Relaxed structures from a DFT study of Cl on O's site next to Y on Zr's site in ZrO2 (P21/c); at a 3-fold site of O

They can include metastable forms, forms that only their symmetry keeps from distorting, and reference structures, such as a clean host or a free molecule. Many lattices were held, and may come from another functional. Learned potentials proposed many of the starting structures, and made any amorphous part.

A supercell with the defect (1 Cl, 95 O, 1 Y and 47 Zr atoms, charge +4), relaxed in r2SCAN:
144
Lattice="-4.2917 -10.4497 -5.2508 4.2917 -10.4497 5.2508 -11.1685 5.2249 5.2802" pbc="T T T"
Zr -3.372 -10.223 -3.724
O -4.966 -9.098 -2.746
O -4.49 -11.79 -2.51
O -4.468 -6.558 -2.527
O -7.726 -9.486 -1.927
O -2.655 -14.833 -1.794
O -2.636 -9.564 -1.817
O -2.547 -4.222 -1.819
Zr -6.049 -10.665 -1.543
Zr -6.111 -5.51 -1.538
Zr -3.829 -13.274 -1.101
Zr -8.991 -8.065 -1.084
Zr -3.816 -8.049 -1.092
O -2.075 -17.544 -0.939
O -2.089 -12.218 -0.821
O -7.257 -12.13 -0.792
O -12.386 -6.972 -0.807
O -7.27 -6.969 -0.789
O -2.103 -6.874 -0.784
O -5.394 -14.404 -0.099
O -0.169 -14.417 -0.093
O -10.548 -9.182 -0.074
O -5.368 -9.184 -0.124
O -0.287 -9.181 -0.126
O -5.524 -4.01 -0.063
O -0.251 -3.969 -0.141
O -10.546 -3.947 -0.096
O -0.123 -19.557 -0.049
O -4.899 -11.72 0.107
O -10.068 -6.495 0.134
O -4.923 -6.502 0.095
O -3.064 -13.951 0.828
O -8.2 -8.754 0.803
O -3.028 -8.697 0.813
O -3.123 -3.506 0.753
O -13.311 -3.485 0.851
O -8.26 -3.467 0.856
Zr -1.348 -18.146 1.056
Zr -1.381 -12.865 1.103
Zr -6.474 -12.815 1.11
Zr -11.636 -7.631 1.115
Zr -6.497 -7.629 1.106
Zr -1.356 -7.554 1.101
Zr -11.617 -2.405 1.125
Zr -1.328 -2.444 1.128
Zr -6.561 -2.404 1.182
Zr 0.736 -10.254 1.366
Zr 0.838 -15.582 1.502
Zr -4.247 -10.228 1.496
Zr -9.411 -5.022 1.545
Zr -4.292 -5.02 1.537
Zr 0.924 -5.001 1.521
Zr -4.258 0.212 1.54
Zr -4.272 -15.44 1.561
Zr -9.402 -10.233 1.564
O -2.561 -16.642 1.785
O -2.491 -11.281 1.788
O -12.82 -6.1 1.828
O -7.681 -6.116 1.846
O -2.552 -6.082 1.82
O -2.536 -0.939 1.777
O -7.676 -11.327 1.864
O -7.66 -0.859 1.852
O -0.663 -14.351 2.549
O -5.824 -14.312 2.534
O -5.799 -9.102 2.505
O -10.968 -3.898 2.546
O -5.847 -3.872 2.546
O -0.682 -3.86 2.508
O -10.981 -9.104 2.553
O -0.422 -9.085 2.626
O -5.834 1.337 2.552
Cl 2.124 -13.038 2.675
O -5.315 -11.778 2.739
O -5.337 -6.563 2.726
O -0.242 -6.506 2.73
O -5.346 -17.02 2.758
O -10.491 -11.764 2.78
O -0.257 -11.744 2.762
O -10.491 -6.587 2.759
O -10.466 -1.383 2.764
O -5.343 -1.327 2.77
O -3.495 -14.806 3.439
O -3.462 -9.546 3.413
O -3.511 -4.314 3.427
O -8.647 -14.802 3.467
O -8.631 -9.536 3.505
O -8.662 -4.383 3.494
O -8.646 0.841 3.49
Zr -12.075 -10.661 3.732
Zr -6.89 -10.659 3.724
Zr -12.105 -5.455 3.707
Zr -6.908 -5.424 3.734
Zr -1.815 -5.383 3.728
Zr -6.909 -15.885 3.756
Zr -1.805 -10.65 3.755
Zr -11.954 -0.272 3.754
Zr -6.914 -0.218 3.783
Zr -9.833 -8.029 4.145
Zr -4.622 -8.028 4.099
Zr -4.689 -13.274 4.159
Zr -9.767 -13.245 4.176
Zr 0.336 -7.871 4.24
Zr -9.81 -2.859 4.182
Zr -4.688 -2.798 4.173
Zr -9.8 2.382 4.165
Zr 0.153 -13.275 4.275
O 2.059 -12.195 4.344
O -2.933 -12.203 4.444
O -2.9 -6.971 4.436
O -8.086 -12.143 4.488
O -8.086 -6.941 4.535
O -8.096 -1.789 4.465
O -6.215 -9.143 5.119
O -1.128 -9.168 5.192
O -6.251 -3.946 5.164
O -5.683 -6.453 5.318
O -10.988 -11.727 5.384
O -5.754 -11.694 5.369
O -0.672 -11.737 5.405
O -10.958 -6.518 5.361
O -0.618 -6.491 5.389
O -10.899 -1.291 5.393
O -5.779 -1.26 5.404
O -10.947 3.906 5.418
O 1.358 -8.972 5.746
O -3.952 -8.681 6.085
O -3.901 -3.458 6.066
O -9.088 1.75 6.095
O -9.024 -8.684 6.206
O -9.098 -3.558 6.21
Zr -7.084 -7.641 6.264
Zr -2.237 -7.626 6.409
Zr -7.338 -2.39 6.386
Zr -5.071 -10.25 6.785
Zr -5.06 -4.956 6.779
O -8.55 -11.315 7.121
O -8.68 -6.093 7.142
O -3.352 -6.059 7.064
O -8.519 -0.849 7.063
O -6.623 -9.159 7.752
O -6.629 -3.822 7.77
O -6.15 -6.607 7.921
Y -7.619 -5.353 9.048

A supercell with the defect (1 Cl, 47 O, 1 Y and 23 Zr atoms, charge +4), relaxed in r2SCAN:
72
Lattice="-6.0151 5.2249 5.2704 -6.0151 -5.2249 5.2704 3.43 0 10.5114" pbc="T T T"
Cl -3.047 -2.58 2.775
Y -1.651 -0.083 3.817
Zr -4.727 2.57 4.178
O -3.088 -1.789 4.331
O -0.949 1.371 5.222
O -5.696 3.963 5.326
O -5.851 -1.267 5.412
O -0.657 -1.316 5.405
O -3.702 1.422 5.625
O -3.957 -3.517 5.986
Zr -7.183 2.807 6.319
Zr -2.159 2.794 6.326
Zr -2.159 -2.484 6.394
Zr -5.045 0.216 6.742
Zr 0.045 0.212 6.78
O -3.388 -0.976 7.03
O -1.527 1.332 7.747
O -6.633 -3.81 7.809
O -6.614 1.302 7.759
O -6.187 3.861 7.941
O -1.06 -1.368 8.008
O -6.169 -1.312 8.018
O -4.235 1.019 8.507
O -4.282 -4.306 8.653
O 0.77 0.884 8.706
O -9.422 1.033 8.723
Zr -2.632 -0.218 8.919
Zr -7.644 -0.244 9.004
Zr 2.445 -0.221 8.96
Zr -5.461 -2.805 9.427
Zr -5.507 2.398 9.395
O -8.929 -1.756 9.619
O -3.835 -1.639 9.761
O -3.848 3.557 9.768
O -7.1 1.283 10.381
O -1.995 1.257 10.363
O -6.635 -1.257 10.647
O -1.5 -1.306 10.605
O -4.671 -3.571 11.317
O -4.718 1.645 11.259
O 0.291 1.717 11.496
Zr -3.087 -2.398 11.64
Zr -3.088 2.833 11.604
Zr -0.984 0.177 11.889
Zr -5.955 0.207 12.044
Zr -11.094 0.236 12.109
O -9.43 -0.983 12.342
O -4.269 -0.893 12.398
O 0.758 -0.833 12.42
O -4.301 4.262 12.399
O -7.536 1.318 13.029
O -2.392 -3.877 13.09
O -2.168 1.365 13.124
O -1.928 3.955 13.222
O -7.055 -1.358 13.27
O -1.987 -1.276 13.299
O -5.187 0.952 13.959
Zr -8.625 -0.243 14.242
Zr -3.549 -0.201 14.28
Zr -6.422 -2.82 14.667
Zr -6.413 2.421 14.675
Zr -1.62 -2.823 14.817
O -4.693 -1.756 15.016
O -4.679 3.517 15.067
O -2.973 -4.009 15.743
O -7.919 1.248 15.675
O -2.797 1.331 15.684
O -7.507 -1.301 15.89
O -5.608 1.75 16.673
Zr -4.022 -2.379 16.973
Zr -6.906 0.145 17.265
O -5.139 -0.818 17.633

A supercell with the defect (1 Cl, 95 O, 1 Y and 47 Zr atoms, charge +4), relaxed in PBEsol:
144
Lattice="-4.2917 -10.4497 -5.2508 4.2917 -10.4497 5.2508 -11.1685 5.2249 5.2802" pbc="T T T"
Zr -3.373 -10.214 -3.721
O -4.961 -9.096 -2.742
O -4.495 -11.791 -2.51
O -4.473 -6.558 -2.527
O -7.728 -9.492 -1.922
O -2.64 -14.815 -1.809
O -2.626 -9.555 -1.828
O -2.551 -4.234 -1.823
Zr -6.049 -10.672 -1.544
Zr -6.109 -5.513 -1.537
Zr -3.831 -13.28 -1.102
Zr -8.992 -8.073 -1.085
Zr -3.817 -8.057 -1.09
O -2.091 -17.522 -0.913
O -2.099 -12.205 -0.81
O -7.262 -12.128 -0.787
O -12.393 -6.964 -0.797
O -7.277 -6.963 -0.783
O -2.109 -6.873 -0.779
O -5.39 -14.404 -0.1
O -0.16 -14.418 -0.095
O -10.543 -9.184 -0.077
O -5.366 -9.185 -0.122
O -0.286 -9.179 -0.132
O -5.513 -4.008 -0.068
O -0.243 -3.969 -0.139
O -10.544 -3.948 -0.095
O -0.128 -19.56 -0.049
O -4.904 -11.718 0.108
O -10.07 -6.494 0.134
O -4.927 -6.501 0.095
O -3.112 -3.508 0.748
O -3.056 -13.96 0.816
O -8.195 -8.756 0.8
O -3.02 -8.708 0.802
O -13.305 -3.494 0.84
O -8.247 -3.48 0.841
Zr -1.346 -18.133 1.064
Zr -1.382 -12.857 1.101
Zr -6.47 -12.808 1.109
Zr -11.632 -7.624 1.113
Zr -6.495 -7.62 1.106
Zr -1.356 -7.544 1.101
Zr -11.617 -2.396 1.127
Zr -1.324 -2.436 1.125
Zr -6.553 -2.399 1.175
Zr 0.726 -10.242 1.362
Zr 0.834 -15.574 1.51
Zr -4.252 -10.22 1.497
Zr -9.411 -5.013 1.545
Zr -4.294 -5.01 1.533
Zr 0.924 -4.994 1.523
Zr -4.26 0.218 1.538
Zr -4.271 -15.431 1.564
Zr -9.402 -10.225 1.565
O -2.566 -16.639 1.799
O -2.505 -11.295 1.801
O -12.829 -6.111 1.837
O -2.56 -6.087 1.826
O -2.539 -0.937 1.779
O -7.682 -11.333 1.87
O -7.688 -6.123 1.854
O -7.673 -0.879 1.866
O -5.821 -14.312 2.534
O -0.661 -14.347 2.544
O -5.796 -9.101 2.506
O -10.964 -3.897 2.545
O -5.843 -3.873 2.543
O -0.677 -3.859 2.506
O -5.831 1.336 2.548
O -10.976 -9.105 2.55
O -0.42 -9.077 2.624
Cl 2.127 -13.02 2.657
O -5.321 -11.779 2.74
O -5.339 -6.563 2.725
O -0.246 -6.502 2.735
O -5.349 -17.022 2.759
O -10.496 -11.767 2.78
O -0.256 -11.744 2.753
O -10.494 -6.587 2.759
O -10.473 -1.384 2.768
O -5.346 -1.331 2.768
O -3.487 -14.794 3.431
O -3.45 -9.535 3.4
O -3.503 -4.306 3.417
O -8.64 -14.796 3.459
O -8.625 -9.53 3.501
O -8.651 -4.37 3.482
O -8.632 0.85 3.475
Zr -12.073 -10.669 3.733
Zr -6.891 -10.668 3.725
Zr -12.103 -5.462 3.704
Zr -6.906 -5.432 3.733
Zr -1.813 -5.387 3.727
Zr -6.906 -15.894 3.757
Zr -1.805 -10.662 3.752
Zr -11.961 -0.273 3.756
Zr -6.907 -0.229 3.782
Zr -9.837 -8.033 4.142
Zr -4.622 -8.035 4.097
Zr -9.77 -13.253 4.178
Zr -4.695 -13.282 4.161
Zr -9.812 -2.863 4.184
Zr -4.689 -2.806 4.173
Zr -9.796 2.369 4.166
Zr 0.171 -13.28 4.267
Zr 0.327 -7.869 4.25
O 2.065 -12.185 4.351
O -2.908 -6.963 4.444
O -2.947 -12.189 4.457
O -8.094 -12.14 4.494
O -8.089 -6.938 4.542
O -8.107 -1.775 4.482
O -6.211 -9.147 5.119
O -1.127 -9.171 5.188
O -6.246 -3.946 5.162
O -5.682 -6.452 5.316
O -10.99 -11.727 5.386
O -5.76 -11.696 5.373
O -0.67 -11.738 5.4
O -10.963 -6.515 5.356
O -0.628 -6.488 5.392
O -10.905 -1.29 5.397
O -5.781 -1.261 5.406
O -10.938 3.903 5.423
O 1.346 -8.945 5.773
O -3.944 -8.693 6.073
O -3.89 -3.467 6.057
O -9.071 1.732 6.08
O -9.027 -8.671 6.21
O -9.088 -3.575 6.197
Zr -7.073 -7.645 6.26
Zr -2.236 -7.621 6.408
Zr -7.335 -2.385 6.388
Zr -5.071 -10.247 6.789
Zr -5.058 -4.95 6.776
O -8.555 -11.318 7.123
O -8.689 -6.103 7.148
O -3.361 -6.071 7.075
O -8.533 -0.869 7.081
O -6.622 -9.16 7.754
O -6.624 -3.826 7.77
O -6.146 -6.614 7.918
Y -7.593 -5.372 9.048

A supercell with the defect (1 Cl, 95 O, 1 Y and 47 Zr atoms, charge +4), relaxed in RPBE:
144
Lattice="-4.2917 -10.4497 -5.2508 4.2917 -10.4497 5.2508 -11.1685 5.2249 5.2802" pbc="T T T"
Zr -3.375 -10.222 -3.724
O -4.976 -9.094 -2.742
O -4.477 -11.791 -2.517
O -4.46 -6.562 -2.529
O -7.735 -9.498 -1.906
O -2.672 -14.866 -1.765
O -2.652 -9.59 -1.788
O -2.573 -4.25 -1.797
Zr -6.046 -10.67 -1.541
Zr -6.107 -5.511 -1.539
Zr -3.832 -13.279 -1.102
Zr -8.995 -8.067 -1.082
Zr -3.821 -8.052 -1.091
O -2.054 -17.587 -0.981
O -2.071 -12.25 -0.853
O -7.247 -12.15 -0.809
O -12.367 -7.001 -0.838
O -7.256 -6.989 -0.812
O -2.093 -6.895 -0.808
O -5.407 -14.408 -0.093
O -0.172 -14.419 -0.088
O -10.558 -9.187 -0.069
O -5.38 -9.186 -0.118
O -0.304 -9.18 -0.124
O -10.557 -3.951 -0.091
O -5.531 -4.013 -0.059
O -0.265 -3.969 -0.138
O -0.129 -19.566 -0.045
O -4.887 -11.718 0.101
O -10.057 -6.49 0.128
O -4.911 -6.497 0.091
O -8.216 -8.729 0.83
O -3.045 -8.672 0.842
O -3.128 -3.491 0.776
O -3.079 -13.926 0.854
O -13.328 -3.457 0.88
O -8.275 -3.442 0.88
Zr -1.349 -18.146 1.054
Zr -1.378 -12.862 1.102
Zr -6.471 -12.812 1.11
Zr -11.634 -7.629 1.112
Zr -6.493 -7.624 1.106
Zr -1.355 -7.55 1.103
Zr -11.614 -2.401 1.123
Zr -1.329 -2.433 1.126
Zr -6.555 -2.401 1.18
Zr 0.722 -10.245 1.368
Zr 0.835 -15.58 1.509
Zr -4.248 -10.227 1.495
Zr -9.414 -5.018 1.544
Zr -4.294 -5.015 1.537
Zr 0.918 -4.997 1.518
Zr -4.262 0.215 1.544
Zr -4.275 -15.438 1.561
Zr -9.407 -10.231 1.565
O -2.551 -16.627 1.757
O -7.661 -11.3 1.838
O -2.468 -11.25 1.756
O -12.803 -6.072 1.799
O -7.668 -6.091 1.822
O -2.538 -6.057 1.796
O -2.532 -0.928 1.776
O -7.639 -0.829 1.823
O -5.836 -14.309 2.54
O -0.681 -14.348 2.547
O -5.809 -9.099 2.507
O -0.692 -3.857 2.514
O -10.994 -9.103 2.557
O -0.44 -9.082 2.631
O -10.979 -3.893 2.551
O -5.856 -3.868 2.551
O -5.844 1.34 2.557
Cl 2.125 -13.019 2.655
O -5.303 -11.783 2.732
O -10.48 -6.591 2.75
O -5.328 -6.568 2.721
O -0.23 -6.509 2.722
O -5.334 -17.025 2.752
O -10.482 -11.768 2.777
O -0.246 -11.743 2.758
O -10.458 -1.384 2.757
O -5.333 -1.332 2.771
O -3.483 -9.581 3.443
O -8.664 -14.83 3.497
O -3.51 -14.829 3.461
O -8.643 -9.556 3.529
O -8.68 -4.408 3.52
O -3.526 -4.34 3.457
O -8.665 0.81 3.521
Zr -12.077 -10.666 3.733
Zr -6.887 -10.662 3.72
Zr -12.104 -5.46 3.705
Zr -6.907 -5.425 3.733
Zr -1.811 -5.387 3.728
Zr -6.906 -15.887 3.754
Zr -1.801 -10.654 3.758
Zr -11.959 -0.269 3.752
Zr -6.914 -0.224 3.786
Zr -9.835 -8.031 4.138
Zr -4.62 -8.032 4.095
Zr -4.691 -13.276 4.158
Zr -9.771 -13.248 4.178
Zr 0.341 -7.877 4.235
Zr -9.816 -2.861 4.179
Zr -4.692 -2.802 4.176
Zr -9.803 2.382 4.164
Zr 0.16 -13.278 4.275
O -2.916 -12.231 4.415
O 2.037 -12.151 4.364
O -2.879 -7.002 4.407
O -8.085 -1.815 4.442
O -8.069 -12.171 4.458
O -8.071 -6.96 4.515
O -6.218 -9.151 5.118
O -1.134 -9.172 5.197
O -6.264 -3.951 5.17
O -5.666 -6.446 5.312
O -10.984 -11.728 5.38
O -5.742 -11.691 5.363
O -0.666 -11.731 5.407
O -10.946 -6.515 5.352
O -0.604 -6.489 5.383
O -10.888 -1.288 5.388
O -5.772 -1.259 5.403
O -10.936 3.909 5.41
O 1.359 -8.974 5.751
O -3.97 -8.651 6.116
O -3.919 -3.429 6.099
O -9.106 1.778 6.123
O -9.018 -8.675 6.213
O -9.106 -3.554 6.242
Zr -7.064 -7.639 6.258
Zr -2.233 -7.624 6.409
Zr -7.34 -2.389 6.389
Zr -5.071 -10.25 6.785
Zr -5.062 -4.952 6.783
O -3.332 -6.031 7.035
O -8.506 -0.825 7.035
O -8.537 -11.293 7.092
O -8.672 -6.094 7.12
O -6.626 -9.151 7.753
O -6.641 -3.821 7.777
O -6.143 -6.601 7.921
Y -7.625 -5.352 9.051
